Relaxed structures from a DFT study of the Si-terminated fluorite CoSi2(111) / 8.2 O atoms per nm² / Si-terminated fluorite CoSi2(111) junction

They can include metastable forms and reference structures, such as a clean host or a free molecule. Learned potentials proposed many of the starting structures, and made any amorphous part.

The stack (Co41O5Si82), relaxed in r2SCAN under constraints:
128
Lattice="6.5102 0 0 -3.2551 9.3966 0 0 0 40" pbc="T T F"
Si 2.17 0 6.5
Si 5.425 1.879 6.5
Si 2.17 3.759 6.5
Si -1.085 5.638 6.5
Si 2.17 7.517 6.5
Co 0 0 7.267
Co 3.255 1.879 7.267
Co 0 3.759 7.267
Co 3.255 5.638 7.267
Co 0 7.517 7.267
Si 4.34 0 8.034
Si 1.085 1.879 8.034
Si 4.34 3.759 8.034
Si 1.085 5.638 8.034
Si -2.17 7.517 8.034
Si 0 0 9.569
Si 3.255 1.879 9.569
Si 0 3.759 9.569
Si 3.255 5.638 9.569
Si 0 7.517 9.569
Co 4.34 0 10.336
Co 1.085 1.879 10.336
Co 4.34 3.759 10.336
Co 1.085 5.638 10.336
Co -2.17 7.517 10.336
Si 2.17 0 11.103
Si 5.425 1.879 11.103
Si 2.17 3.759 11.103
Si -1.085 5.638 11.103
Si 2.17 7.517 11.103
Si 4.315 0.025 12.636
Si 1.069 1.853 12.638
Si 4.335 3.748 12.616
Si 1.113 5.629 12.623
Si -2.161 7.562 12.632
Co 5.407 1.878 13.44
Co 2.184 3.73 13.387
Co -1.082 5.64 13.362
Co 2.19 7.549 13.39
Co 2.165 0.021 13.604
Si 0.038 7.476 14.004
Si 0.002 3.769 14.122
Si 3.257 5.66 14.098
Si 6.474 0.008 14.25
Si 3.255 1.909 14.236
Si 2.055 3.819 15.621
Si -1.137 5.582 15.644
Si 5.411 1.919 15.71
Si 2.171 7.509 15.698
Si 2.019 0.234 15.903
Co -0.168 7.612 16.186
Co 3.228 5.608 16.335
Co -0.026 3.743 16.436
Co 6.311 0.069 16.652
Si 0.937 5.767 16.968
Si 0.932 9.291 17.167
Si -2.232 7.53 17.325
Si 0.993 2.004 17.503
O 3.694 4.601 18.046
Si 5.185 3.791 18.202
O 1.446 5.919 18.539
O 0.456 9.334 18.716
Si 0.203 0.031 18.846
O 4.694 2.422 18.964
Si 3.012 5.77 19.028
O -0.654 4.654 19.492
Co -2.367 7.528 19.783
Co 1.138 1.791 19.855
Si -0.697 9.36 19.917
Si 5.2 1.934 20.483
Si -1.171 5.758 20.626
Si 2.105 3.71 20.672
Si 1.99 7.558 20.739
Co 6.378 0.051 21.18
Co -0.112 3.735 21.234
Co 3.151 5.625 21.255
Co -0.169 7.614 21.332
Co 3.073 1.773 21.389
Si 4.282 0.038 22.111
Si 4.221 3.715 22.09
Si 0.943 5.664 22.082
Si 0.879 1.898 22.158
Si -2.325 7.569 22.161
Si 6.394 0.028 23.601
Si -0.114 3.777 23.58
Si 3.153 5.648 23.615
Si -0.11 7.536 23.632
Si 3.157 1.892 23.656
Co 4.25 0.009 24.384
Co 0.973 1.898 24.38
Co 4.242 3.776 24.369
Co 0.975 5.643 24.358
Co -2.297 7.548 24.389
Si -1.195 5.66 25.146
Si 2.069 0.018 25.161
Si 5.313 1.898 25.156
Si 2.065 3.775 25.151
Si 2.049 7.518 25.152
Si 4.231 0.019 26.685
Si 0.976 1.899 26.685
Si 4.231 3.778 26.685
Si 0.976 5.657 26.685
Si -2.279 7.537 26.685
Co 2.061 0.019 27.453
Co 5.316 1.899 27.453
Co 2.061 3.778 27.453
Co -1.194 5.657 27.453
Co 2.061 7.537 27.453
Si 6.401 0.019 28.22
Si 3.146 1.899 28.22
Si -0.109 3.778 28.22
Si 3.146 5.657 28.22
Si -0.109 7.537 28.22
Si 2.061 0.019 29.754
Si 5.316 1.899 29.754
Si 2.061 3.778 29.754
Si -1.194 5.657 29.754
Si 2.061 7.537 29.754
Co 6.401 0.019 30.522
Co 3.146 1.899 30.522
Co -0.109 3.778 30.522
Co 3.146 5.657 30.522
Co -0.109 7.537 30.522
Si 4.231 0.019 31.289
Si 0.976 1.899 31.289
Si 4.231 3.778 31.289
Si 0.976 5.657 31.289
Si -2.279 7.537 31.289

The stack (Co40O5Si80), relaxed in r2SCAN under constraints:
125
Lattice="6.5102 0 0 -3.2551 9.3966 0 0 0 40" pbc="T T F"
Si 2.17 0 6.5
Si 5.425 1.879 6.5
Si 2.17 3.759 6.5
Si -1.085 5.638 6.5
Si 2.17 7.517 6.5
Co 0 0 7.267
Co 3.255 1.879 7.267
Co 0 3.759 7.267
Co 3.255 5.638 7.267
Co 0 7.517 7.267
Si 4.34 0 8.034
Si 1.085 1.879 8.034
Si 4.34 3.759 8.034
Si 1.085 5.638 8.034
Si -2.17 7.517 8.034
Si 0 0 9.569
Si 3.255 1.879 9.569
Si 0 3.759 9.569
Si 3.255 5.638 9.569
Si 0 7.517 9.569
Co 4.34 0 10.336
Co 1.085 1.879 10.336
Co 4.34 3.759 10.336
Co 1.085 5.638 10.336
Co -2.17 7.517 10.336
Si 2.17 0 11.103
Si 5.425 1.879 11.103
Si 2.17 3.759 11.103
Si -1.085 5.638 11.103
Si 2.17 7.517 11.103
Si 4.356 0.019 12.623
Si 1.107 1.893 12.624
Si 4.312 3.769 12.642
Si 1.073 5.638 12.643
Si -2.158 7.487 12.635
Co 5.455 1.927 13.424
Co 2.14 3.769 13.431
Co -1.093 5.614 13.442
Co 2.169 7.514 13.416
Co -1.059 9.386 13.373
Si 0.023 0.008 13.974
Si 3.264 1.883 14.135
Si 3.249 5.633 14.2
Si 0.001 7.5 14.176
Si 0.005 3.796 14.287
Si 2.234 0.044 15.632
Si 5.445 2.009 15.721
Si 2.101 3.794 15.73
Si 2.122 7.431 15.72
Si -1.077 5.626 15.751
Co 3.25 9.382 16.139
Co 3.267 1.877 16.38
Co 3.248 5.536 16.537
Co -0.031 7.495 16.464
Co -0.008 3.86 16.779
Si -2.244 7.531 16.915
Si 1.048 1.852 16.986
Si 4.462 0.123 17.192
Si 1.146 5.752 17.52
Si 4.499 4.11 17.817
O 3.615 2.677 18.148
O 0.12 8.577 18.117
O 5.353 0.514 18.603
O 1.203 1.363 18.585
O -2.435 7.414 18.591
Si 3.257 5.939 18.948
Si 0.105 4.253 19.25
Si 0.15 0.572 19.665
Si 0.174 8.119 19.735
Si 3.454 2.526 19.818
Co 1.259 6.157 19.992
Co 4.51 4.493 20.219
Co 1.245 2.493 20.284
Co -2.03 8.142 20.376
Co 4.456 0.627 20.459
Si 2.31 4.385 21.001
Si -0.857 6.226 21.026
Si 2.305 0.574 21.138
Si 5.605 2.566 21.059
Si 2.293 8.039 21.059
Si 1.242 6.221 22.471
Si 1.238 2.51 22.58
Si 4.507 4.385 22.556
Si -2.021 8.134 22.623
Si 4.479 0.616 22.67
Co 5.584 2.508 23.345
Co 2.336 4.392 23.303
Co -0.895 6.251 23.323
Co 2.298 8.087 23.338
Co 2.3 0.629 23.387
Si 0.127 0.602 24.115
Si 3.407 2.517 24.104
Si 0.17 4.38 24.108
Si 3.437 6.244 24.109
Si 0.141 8.135 24.115
Si 2.33 0.622 25.646
Si 5.585 2.501 25.646
Si 2.33 4.381 25.646
Si -0.925 6.26 25.646
Si 2.33 8.139 25.646
Co 0.16 0.622 26.414
Co 3.415 2.501 26.414
Co 0.16 4.381 26.414
Co 3.415 6.26 26.414
Co 0.16 8.139 26.414
Si 4.5 0.622 27.181
Si 1.245 2.501 27.181
Si 4.5 4.381 27.181
Si 1.245 6.26 27.181
Si -2.01 8.139 27.181
Si 0.16 0.622 28.715
Si 3.415 2.501 28.715
Si 0.16 4.381 28.715
Si 3.415 6.26 28.715
Si 0.16 8.139 28.715
Co 4.5 0.622 29.483
Co 1.245 2.501 29.483
Co 4.5 4.381 29.483
Co 1.245 6.26 29.483
Co -2.01 8.139 29.483
Si 2.33 0.622 30.25
Si 5.585 2.501 30.25
Si 2.33 4.381 30.25
Si -0.925 6.26 30.25
Si 2.33 8.139 30.25

One of the parted halves (Co21O5Si45), relaxed in r2SCAN with the first 30 atoms held:
71
Lattice="6.5102 0 0 -3.2551 9.3966 0 0 0 40" pbc="T T F"
Si 2.17 0 6.5
Si 5.425 1.879 6.5
Si 2.17 3.759 6.5
Si -1.085 5.638 6.5
Si 2.17 7.517 6.5
Co 0 0 7.267
Co 3.255 1.879 7.267
Co 0 3.759 7.267
Co 3.255 5.638 7.267
Co 0 7.517 7.267
Si 4.34 0 8.034
Si 1.085 1.879 8.034
Si 4.34 3.759 8.034
Si 1.085 5.638 8.034
Si -2.17 7.517 8.034
Si 0 0 9.569
Si 3.255 1.879 9.569
Si 0 3.759 9.569
Si 3.255 5.638 9.569
Si 0 7.517 9.569
Co 4.34 0 10.336
Co 1.085 1.879 10.336
Co 4.34 3.759 10.336
Co 1.085 5.638 10.336
Co -2.17 7.517 10.336
Si 2.17 0 11.103
Si 5.425 1.879 11.103
Si 2.17 3.759 11.103
Si -1.085 5.638 11.103
Si 2.17 7.517 11.103
Si 1.09 1.872 12.636
Si 4.349 3.768 12.631
Si 1.083 5.659 12.641
Si -2.171 7.535 12.645
Si 1.083 9.385 12.648
Co 5.422 1.867 13.387
Co 2.174 3.764 13.369
Co -1.095 5.66 13.417
Co 2.18 7.529 13.44
Co -1.078 9.395 13.43
Si -0.019 3.76 14.108
Si 0.009 0.011 14.197
Si 3.267 1.881 14.169
Si 3.256 5.646 14.171
Si 0.002 7.52 14.2
Si 2.177 3.783 15.58
Si 5.413 1.893 15.666
Si -1.156 5.641 15.712
Si 2.229 7.564 15.72
Si -1.065 9.389 15.714
Co -0.018 3.731 16.387
Co 3.276 1.955 16.482
Co 3.227 5.618 16.541
Co 0.025 0.064 16.579
Co 0.063 7.539 16.571
Si 1.014 5.619 16.903
Si 1.16 1.888 17.016
Si 4.317 0.076 17.125
Si -2.164 7.512 17.202
Si 4.359 3.751 17.425
Co 1.988 3.871 17.938
Si 6.279 0.346 18.842
Si -0.089 3.389 18.777
Si 0.827 7.456 18.789
Si 2.601 5.801 18.882
O 1.399 9.115 18.962
O -0.411 1.873 19.409
Si -1.925 7.481 19.506
O -0.353 7.376 19.939
O 3.739 6.181 20.05
O -2.619 8.901 19.958

One of the parted halves (Co21O3Si42), relaxed in r2SCAN with the first 30 atoms held:
66
Lattice="6.5102 0 0 -3.2551 9.3966 0 0 0 40" pbc="T T F"
Si 2.17 0 6.5
Si 5.425 1.879 6.5
Si 2.17 3.759 6.5
Si -1.085 5.638 6.5
Si 2.17 7.517 6.5
Co 0 0 7.267
Co 3.255 1.879 7.267
Co 0 3.759 7.267
Co 3.255 5.638 7.267
Co 0 7.517 7.267
Si 4.34 0 8.034
Si 1.085 1.879 8.034
Si 4.34 3.759 8.034
Si 1.085 5.638 8.034
Si -2.17 7.517 8.034
Si 0 0 9.569
Si 3.255 1.879 9.569
Si 0 3.759 9.569
Si 3.255 5.638 9.569
Si 0 7.517 9.569
Co 4.34 0 10.336
Co 1.085 1.879 10.336
Co 4.34 3.759 10.336
Co 1.085 5.638 10.336
Co -2.17 7.517 10.336
Si 2.17 0 11.103
Si 5.425 1.879 11.103
Si 2.17 3.759 11.103
Si -1.085 5.638 11.103
Si 2.17 7.517 11.103
Si 1.074 1.888 12.635
Si 4.334 3.759 12.635
Si 1.094 5.637 12.635
Si -2.155 7.525 12.649
Si 4.341 0.022 12.652
Co 2.163 0.03 13.417
Co 5.422 1.901 13.42
Co 2.169 3.745 13.406
Co -1.074 5.626 13.396
Co 2.182 7.53 13.382
Si 3.265 5.658 14.149
Si 0.002 7.536 14.102
Si -0.003 0.015 14.174
Si 3.275 1.856 14.233
Si -0.008 3.759 14.201
Si 2.156 3.708 15.604
Si 5.412 1.95 15.716
Si -1.126 5.598 15.681
Si 2.179 7.587 15.685
Si -1.065 9.392 15.751
Co 3.265 5.645 16.42
Co -0.021 7.447 16.375
Co 6.455 0.079 16.461
Co 3.303 1.874 16.574
Co -0.023 3.78 16.601
Si 1.162 5.706 16.939
Si -2.249 7.581 17.187
Si 1.151 1.778 17.273
Si 4.345 3.825 17.347
Si 1.042 9.288 17.363
Co 2.112 3.793 17.833
Si -0.218 7.365 18.642
O -1.836 7.64 18.813
Si 0.29 4.409 18.906
O 0.729 8.686 18.94
O 0.047 5.961 19.489

One of the parted halves (Co21O2Si42), relaxed in r2SCAN with the first 30 atoms held:
65
Lattice="6.5102 0 0 -3.2551 9.3966 0 0 0 40" pbc="T T F"
Si 4.356 0.15 26.819
Si 1.101 2.029 26.819
Si 4.356 3.909 26.819
Si 1.101 5.788 26.819
Si -2.154 7.667 26.819
Co 2.186 0.15 27.586
Co 5.441 2.029 27.586
Co 2.186 3.909 27.586
Co -1.069 5.788 27.586
Co 2.186 7.667 27.586
Si 0.016 0.15 28.353
Si 3.271 2.029 28.353
Si 0.016 3.909 28.353
Si 3.271 5.788 28.353
Si 0.016 7.667 28.353
Si 2.186 0.15 29.887
Si 5.441 2.029 29.887
Si 2.186 3.909 29.887
Si -1.069 5.788 29.887
Si 2.186 7.667 29.887
Co 0.016 0.15 30.655
Co 3.271 2.029 30.655
Co 0.016 3.909 30.655
Co 3.271 5.788 30.655
Co 0.016 7.667 30.655
Si 4.356 0.15 31.422
Si 1.101 2.029 31.422
Si 4.356 3.909 31.422
Si 1.101 5.788 31.422
Si -2.154 7.667 31.422
O 3.716 7.61 18.566
O 2.821 4.853 18.674
Si -2.913 9.158 19.246
Si 3.647 6.123 19.341
Co 1.04 1.809 19.973
Si 2.221 3.892 19.975
Si 5.421 2.095 20.721
Si -0.963 5.779 20.686
Si 2.318 0.159 20.77
Si 2.097 7.621 20.98
Co 3.238 2.21 21.296
Co 0.24 3.888 21.301
Co 6.476 0.082 21.441
Co 3.175 5.689 21.482
Co -0.029 7.693 21.525
Si 4.329 0.233 22.224
Si 4.492 3.948 22.168
Si -2.184 7.595 22.241
Si 1.07 1.945 22.284
Si 1.051 5.788 22.276
Si 3.275 2.052 23.692
Si 0.045 3.892 23.701
Si 0.009 0.134 23.78
Si 3.254 5.773 23.801
Si 0.006 7.672 23.799
Co 4.343 0.18 24.501
Co 1.116 2.027 24.509
Co 4.391 3.896 24.466
Co 1.078 5.769 24.539
Co -2.172 7.654 24.524
Si 2.18 0.145 25.29
Si 5.454 2.034 25.288
Si 2.216 3.898 25.28
Si -1.082 5.777 25.293
Si 2.16 7.673 25.284

One of the parted halves (Co21O5Si45), relaxed in r2SCAN with the first 30 atoms held:
71
Lattice="6.5102 0 0 -3.2551 9.3966 0 0 0 40" pbc="T T F"
Si 2.17 0 6.5
Si 5.425 1.879 6.5
Si 2.17 3.759 6.5
Si -1.085 5.638 6.5
Si 2.17 7.517 6.5
Co 0 0 7.267
Co 3.255 1.879 7.267
Co 0 3.759 7.267
Co 3.255 5.638 7.267
Co 0 7.517 7.267
Si 4.34 0 8.034
Si 1.085 1.879 8.034
Si 4.34 3.759 8.034
Si 1.085 5.638 8.034
Si -2.17 7.517 8.034
Si 0 0 9.569
Si 3.255 1.879 9.569
Si 0 3.759 9.569
Si 3.255 5.638 9.569
Si 0 7.517 9.569
Co 4.34 0 10.336
Co 1.085 1.879 10.336
Co 4.34 3.759 10.336
Co 1.085 5.638 10.336
Co -2.17 7.517 10.336
Si 2.17 0 11.103
Si 5.425 1.879 11.103
Si 2.17 3.759 11.103
Si -1.085 5.638 11.103
Si 2.17 7.517 11.103
Si 4.344 0.008 12.646
Si 1.084 1.876 12.636
Si 4.34 3.765 12.641
Si 1.087 5.659 12.637
Si -2.165 7.512 12.639
Co 5.436 1.89 13.413
Co 2.159 3.764 13.382
Co -1.081 5.635 13.415
Co 2.181 7.537 13.428
Co -1.091 9.391 13.405
Si 3.256 1.874 14.135
Si 3.255 5.649 14.148
Si 0.008 7.515 14.15
Si 0.001 0.007 14.192
Si -0.004 3.775 14.194
Si 2.136 3.751 15.621
Si 5.456 1.901 15.678
Si -1.084 5.65 15.716
Si 2.176 7.548 15.732
Si -1.1 9.371 15.676
Co 3.27 1.875 16.403
Co 3.223 5.589 16.414
Co -0.027 7.516 16.465
Co 0.013 0.072 16.587
Co 0.009 3.778 16.599
Si 4.312 3.734 16.983
Si 1.206 1.858 17.088
Si -2.212 7.475 17.149
Si 4.274 0.039 17.186
Si 1.175 5.747 17.378
Co 2.089 3.801 18.064
Si 0.534 7.644 18.696
Si 6.152 0.372 18.758
Si -0.122 3.388 18.851
O -0.52 1.86 19.418
Si 3.621 4.62 19.461
Si -2.219 7.453 19.471
O -1.267 4.277 19.677
O -0.628 7.601 19.875
O -3.006 8.817 19.947
O 3.589 6.129 20.124

One of the parted halves (Co21Si39), relaxed in r2SCAN with the first 30 atoms held:
60
Lattice="6.5102 0 0 -3.2551 9.3966 0 0 0 40" pbc="T T F"
Si 4.356 0.15 26.819
Si 1.101 2.029 26.819
Si 4.356 3.909 26.819
Si 1.101 5.788 26.819
Si -2.154 7.667 26.819
Co 2.186 0.15 27.586
Co 5.441 2.029 27.586
Co 2.186 3.909 27.586
Co -1.069 5.788 27.586
Co 2.186 7.667 27.586
Si 0.016 0.15 28.353
Si 3.271 2.029 28.353
Si 0.016 3.909 28.353
Si 3.271 5.788 28.353
Si 0.016 7.667 28.353
Si 2.186 0.15 29.887
Si 5.441 2.029 29.887
Si 2.186 3.909 29.887
Si -1.069 5.788 29.887
Si 2.186 7.667 29.887
Co 0.016 0.15 30.655
Co 3.271 2.029 30.655
Co 0.016 3.909 30.655
Co 3.271 5.788 30.655
Co 0.016 7.667 30.655
Si 4.356 0.15 31.422
Si 1.101 2.029 31.422
Si 4.356 3.909 31.422
Si 1.101 5.788 31.422
Si -2.154 7.667 31.422
Co 1.116 2.051 20.204
Si 2.195 0.115 20.738
Si 5.421 1.998 20.722
Si 2.205 3.968 20.671
Si -1.05 5.812 20.896
Co 3.273 2.064 21.422
Co -0.005 3.894 21.424
Co 0.006 0.102 21.488
Co 3.276 5.823 21.473
Co 0.126 7.679 21.49
Si 4.367 0.2 22.23
Si 4.332 3.935 22.197
Si 1.113 5.752 22.221
Si -2.083 7.688 22.206
Si 1.054 1.951 22.348
Si 3.281 2.025 23.733
Si 0 3.925 23.73
Si -0.01 0.114 23.769
Si 3.27 5.796 23.758
Si 0.024 7.667 23.759
Co 4.337 0.155 24.525
Co 1.093 2.03 24.522
Co 4.346 3.908 24.494
Co 1.097 5.777 24.516
Co -2.143 7.664 24.513
Si 2.173 0.152 25.282
Si 5.428 2.034 25.282
Si 2.185 3.904 25.282
Si -1.074 5.779 25.268
Si 2.189 7.664 25.289

One of the parted halves (Co21Si39, net moment 2.1 μB), relaxed in r2SCAN with the first 30 atoms held:
60
Lattice="6.5102 0 0 -3.2551 9.3966 0 0 0 40" pbc="T T F"
Si 4.356 0.15 26.819
Si 1.101 2.029 26.819
Si 4.356 3.909 26.819
Si 1.101 5.788 26.819
Si -2.154 7.667 26.819
Co 2.186 0.15 27.586
Co 5.441 2.029 27.586
Co 2.186 3.909 27.586
Co -1.069 5.788 27.586
Co 2.186 7.667 27.586
Si 0.016 0.15 28.353
Si 3.271 2.029 28.353
Si 0.016 3.909 28.353
Si 3.271 5.788 28.353
Si 0.016 7.667 28.353
Si 2.186 0.15 29.887
Si 5.441 2.029 29.887
Si 2.186 3.909 29.887
Si -1.069 5.788 29.887
Si 2.186 7.667 29.887
Co 0.016 0.15 30.655
Co 3.271 2.029 30.655
Co 0.016 3.909 30.655
Co 3.271 5.788 30.655
Co 0.016 7.667 30.655
Si 4.356 0.15 31.422
Si 1.101 2.029 31.422
Si 4.356 3.909 31.422
Si 1.101 5.788 31.422
Si -2.154 7.667 31.422
Co 1.094 2.046 20.097
Si 5.35 2.008 20.728
Si 2.21 4.016 20.701
Si 2.23 0.091 20.76
Si -1.04 5.8 20.89
Co 3.205 2.083 21.423
Co 0.001 3.857 21.422
Co 0.031 0.151 21.469
Co 3.283 5.861 21.47
Co 0.141 7.664 21.499
Si 4.368 0.209 22.204
Si 4.323 3.94 22.186
Si 1.112 5.742 22.225
Si -2.078 7.704 22.205
Si 1.062 1.981 22.362
Si 3.265 2.028 23.732
Si 0.003 3.915 23.733
Si -0.001 0.125 23.763
Si 3.271 5.802 23.753
Si 0.028 7.66 23.761
Co 4.341 0.155 24.511
Co 1.09 2.027 24.546
Co 4.349 3.909 24.489
Co 1.1 5.773 24.522
Co -2.141 7.666 24.512
Si 2.178 0.15 25.279
Si 5.424 2.034 25.28
Si 2.19 3.901 25.28
Si -1.075 5.78 25.267
Si 2.189 7.666 25.286
